Relaxed structures: P-3m1 CaMg2Sb2(10-11) on P42/mnm TiO2(100)

2 cells of CaMg2Sb2(10-11) on 6 of TiO2(100), with [2-1-1-3] along [001]; the film is strained by +4.2% and −1.8% in the plane and −0.5% along its normal. The learned potential PET-MAD placed the film on the substrate, for up to three pairs of terminations. DFT then relaxed up to 6 Å on each side of the interface, with the rest of the substrate held and the rest of the film rigid, and the same atoms of each slab alone.

The interface (14 Ca, 28 Mg, 96 O, 28 Sb and 48 Ti atoms), relaxed in r2SCAN+rVV10:
214
Lattice="-8.8722 0 0 -2.9574 -9.175 0 0 0 56" pbc="T T F"
O -8.874 -7.46 6.843
O -5.917 -7.46 6.843
O -2.959 -7.46 6.843
O -8.874 -2.873 6.843
O -5.917 -2.873 6.843
O -2.959 -2.873 6.843
Ti -10.354 -6.964 7.818
Ti -7.397 -6.964 7.818
Ti -4.44 -6.964 7.818
Ti -7.397 -2.377 7.818
Ti -4.44 -2.377 7.818
Ti -1.482 -2.377 7.818
O -8.87 -5.762 8.6
O -5.912 -5.762 8.6
O -2.955 -5.762 8.6
O -8.87 -1.175 8.6
O -5.912 -1.175 8.6
O -2.955 -1.175 8.6
O -10.35 -8.17 9.186
O -7.392 -8.17 9.186
O -4.435 -8.17 9.186
O -7.393 -3.583 9.186
O -4.435 -3.583 9.186
O -1.478 -3.583 9.186
Ti -8.882 -4.62 10.06
Ti -5.925 -4.62 10.06
Ti -2.967 -4.62 10.06
Ti -5.924 -0.033 10.06
Ti -2.967 -0.033 10.06
Ti -0.01 -0.033 10.06
O -10.352 -5.435 10.954
O -7.394 -5.435 10.954
O -4.437 -5.435 10.954
O -7.394 -0.848 10.954
O -4.437 -0.848 10.954
O -1.479 -0.848 10.954
O -8.872 -7.725 11.468
O -5.914 -7.725 11.468
O -2.957 -7.725 11.468
O -8.872 -3.138 11.468
O -5.914 -3.138 11.468
O -2.957 -3.138 11.468
Ti -10.351 -6.881 12.373
Ti -7.394 -6.881 12.373
Ti -4.436 -6.881 12.373
Ti -7.394 -2.294 12.373
Ti -4.436 -2.294 12.373
Ti -1.479 -2.294 12.373
O -8.872 -5.983 13.271
O -5.915 -5.983 13.271
O -2.957 -5.983 13.271
O -8.872 -1.396 13.271
O -5.915 -1.396 13.271
O -2.957 -1.396 13.271
O -10.351 -8.277 13.769
O -7.394 -8.277 13.769
O -4.436 -8.277 13.769
O -7.394 -3.689 13.769
O -4.436 -3.689 13.769
O -1.479 -3.689 13.769
Ti -8.872 -4.588 14.667
Ti -5.915 -4.588 14.667
Ti -2.957 -4.588 14.667
Ti -5.915 0 14.667
Ti -2.957 0 14.667
Ti 0 0 14.667
O -10.351 -5.485 15.565
O -7.394 -5.485 15.565
O -4.436 -5.485 15.565
O -7.394 -0.898 15.565
O -4.436 -0.898 15.565
O -1.479 -0.898 15.565
O -8.872 -7.779 16.062
O -5.915 -7.779 16.062
O -2.957 -7.779 16.062
O -8.872 -3.192 16.062
O -5.915 -3.192 16.062
O -2.957 -3.192 16.062
Ti -10.351 -6.881 16.96
Ti -7.394 -6.881 16.96
Ti -4.436 -6.881 16.96
Ti -7.394 -2.294 16.96
Ti -4.436 -2.294 16.96
Ti -1.479 -2.294 16.96
O -8.872 -5.983 17.858
O -5.915 -5.983 17.858
O -2.957 -5.983 17.858
O -8.872 -1.396 17.858
O -5.915 -1.396 17.858
O -2.957 -1.396 17.858
O -10.351 -8.277 18.356
O -7.394 -8.277 18.356
O -4.436 -8.277 18.356
O -7.394 -3.689 18.356
O -4.436 -3.689 18.356
O -1.479 -3.689 18.356
Ti -8.872 -4.588 19.254
Ti -5.915 -4.588 19.254
Ti -2.957 -4.588 19.254
Ti -5.915 0 19.254
Ti -2.957 0 19.254
Ti 0 0 19.254
O -4.432 -5.464 20.147
O -4.424 -0.881 20.15
O -10.344 -5.462 20.171
O -7.401 -5.457 20.177
O -7.397 -0.885 20.158
O -1.483 -0.867 20.179
O -8.866 -7.768 20.741
O -2.931 -7.761 20.689
O -5.943 -7.748 20.679
O -8.865 -3.18 20.704
O -5.927 -3.184 20.692
O -2.942 -3.171 20.693
Ti -4.44 -6.972 21.529
Ti -4.439 -2.302 21.521
Ti -1.469 -2.287 21.538
Ti -10.324 -6.832 21.557
Ti -7.407 -6.822 21.577
Ti -7.389 -2.335 21.581
O -5.863 -5.871 22.428
O -2.979 -5.875 22.422
O -8.878 -1.29 22.442
O -5.899 -1.245 22.354
O -8.893 -5.861 22.501
O -2.954 -1.304 22.509
O -4.45 -8.142 23.009
O -4.471 -3.485 23.001
O -1.444 -3.482 23.049
O -7.32 -8.066 23.062
O -10.402 -8.047 23.093
O -7.368 -3.504 23.127
Ti -8.863 -9.136 23.638
Ti -2.985 -4.575 23.669
Ti -5.907 -4.708 23.819
Ti -8.825 -0.08 23.797
Ti -2.971 -0.082 23.855
Ti -8.904 -4.572 23.95
O -7.316 -0.807 24.633
O -7.359 -5.497 24.683
O -10.459 -5.141 24.839
O -4.366 -5.086 24.848
O -4.552 -0.639 24.781
O -1.439 -0.505 24.922
Mg -6.071 -1.396 26.179
Mg -7.772 -6.113 26.532
Ca -2.72 -5.3 26.861
Sb -8.287 -3.303 26.874
Sb -9.845 -7.959 27.076
Ca -1.029 -0.575 27.204
Sb -5.367 -6.923 27.698
Sb -3.768 -2.337 27.669
Mg -5.873 -4.123 28.334
Mg -7.395 -8.798 28.422
Mg -8.943 -3.371 29.657
Mg -10.384 -7.919 29.806
Sb -2.132 -5.227 30.489
Sb -0.637 -0.66 30.505
Ca -5.018 -6.923 30.827
Ca -3.54 -2.36 30.835
Sb -6.471 -4.026 31.143
Sb -7.915 -8.631 31.218
Mg -8.534 -5.908 31.862
Mg -7.055 -1.321 31.862
Mg -2.579 -5.114 33.311
Mg -1.1 -0.527 33.311
Sb -4.668 -7.005 34.036
Sb -3.189 -2.417 34.036
Ca -7.568 -8.694 34.352
Ca -6.089 -4.107 34.352
Sb -8.992 -5.801 34.671
Sb -7.513 -1.213 34.671
Mg -11.08 -7.692 35.397
Mg -9.602 -3.105 35.397
Mg -5.125 -6.899 36.846
Mg -3.646 -2.311 36.846
Sb -7.214 -8.789 37.571
Sb -5.736 -4.202 37.571
Ca -8.635 -5.891 37.887
Ca -7.157 -1.304 37.887
Sb -2.666 -7.585 38.206
Sb -1.187 -2.998 38.206
Mg -3.275 -4.889 38.932
Mg -1.797 -0.302 38.932
Mg -7.671 -8.683 40.381
Mg -6.193 -4.095 40.381
Sb -8.282 -5.986 41.106
Sb -6.803 -1.398 41.106
Ca -11.182 -7.675 41.422
Ca -9.703 -3.088 41.422
Sb -3.734 -4.782 41.74
Sb -2.255 -0.194 41.74
Mg -5.822 -6.673 42.467
Mg -4.343 -2.086 42.467
Mg -8.739 -5.879 43.916
Mg -7.26 -1.292 43.916
Sb -10.828 -7.77 44.641
Sb -9.349 -3.182 44.641
Ca -3.346 -4.876 44.987
Ca -1.868 -0.288 44.987
Sb -6.279 -6.576 45.266
Sb -4.8 -1.989 45.266
Mg -8.389 -8.459 46.018
Mg -6.911 -3.871 46.018
Mg -11.319 -7.651 47.434
Mg -9.84 -3.063 47.434
Sb -3.018 -4.958 48.254
Sb -1.54 -0.371 48.254
Ca -5.857 -6.675 48.376
Ca -4.378 -2.087 48.376
Sb -8.774 -8.402 48.858
Sb -7.296 -3.814 48.858
Mg -9.378 -5.696 49.156
Mg -7.9 -1.109 49.156

The strained slab of P-3m1 CaMg2Sb2(10-11) alone (14 Ca, 28 Mg and 28 Sb atoms), relaxed in r2SCAN+rVV10:
70
Lattice="-8.8722 0 0 -2.9574 -9.175 0 0 0 35.84" pbc="T T F"
Mg -7.87 -6.126 6.65
Mg -6.391 -1.539 6.649
Sb -9.959 -8.007 6.939
Sb -8.481 -3.419 6.939
Ca -2.523 -5.149 7.44
Ca -1.044 -0.561 7.44
Sb -5.353 -6.861 7.539
Sb -3.873 -2.273 7.539
Mg -7.404 -8.757 8.38
Mg -5.926 -4.169 8.38
Mg -10.343 -7.95 9.786
Mg -8.865 -3.362 9.786
Sb -2.091 -5.245 10.537
Sb -0.612 -0.658 10.537
Ca -5.021 -6.947 10.818
Ca -3.542 -2.359 10.818
Sb -7.902 -8.646 11.175
Sb -6.423 -4.058 11.175
Mg -8.5 -5.943 11.882
Mg -7.021 -1.356 11.882
Mg -2.545 -5.149 13.331
Mg -1.066 -0.562 13.331
Sb -4.633 -7.04 14.056
Sb -3.155 -2.452 14.056
Ca -7.533 -8.729 14.371
Ca -6.055 -4.142 14.371
Sb -8.958 -5.836 14.69
Sb -7.479 -1.248 14.69
Mg -11.046 -7.727 15.417
Mg -9.567 -3.14 15.417
Mg -5.091 -6.933 16.866
Mg -3.612 -2.346 16.866
Sb -7.18 -8.824 17.59
Sb -5.701 -4.237 17.59
Ca -8.601 -5.926 17.906
Ca -7.122 -1.338 17.906
Sb -2.632 -7.62 18.225
Sb -1.153 -3.032 18.225
Mg -3.241 -4.924 18.951
Mg -1.762 -0.336 18.951
Mg -7.637 -8.717 20.4
Mg -6.158 -4.13 20.4
Sb -8.247 -6.021 21.125
Sb -6.768 -1.433 21.125
Ca -11.147 -7.71 21.441
Ca -9.668 -3.123 21.441
Sb -3.699 -4.816 21.76
Sb -2.22 -0.229 21.76
Mg -5.787 -6.708 22.486
Mg -4.309 -2.121 22.486
Mg -8.704 -5.914 23.935
Mg -7.226 -1.327 23.935
Sb -10.793 -7.805 24.66
Sb -9.315 -3.217 24.66
Ca -3.312 -4.911 25.006
Ca -1.833 -0.323 25.006
Sb -6.244 -6.611 25.286
Sb -4.765 -2.023 25.286
Mg -8.355 -8.494 26.037
Mg -6.876 -3.906 26.037
Mg -11.284 -7.686 27.454
Mg -9.806 -3.098 27.454
Sb -2.984 -4.993 28.274
Sb -1.505 -0.406 28.274
Ca -5.823 -6.71 28.396
Ca -4.344 -2.122 28.396
Sb -8.74 -8.437 28.877
Sb -7.261 -3.849 28.877
Mg -9.344 -5.731 29.176
Mg -7.865 -1.144 29.176
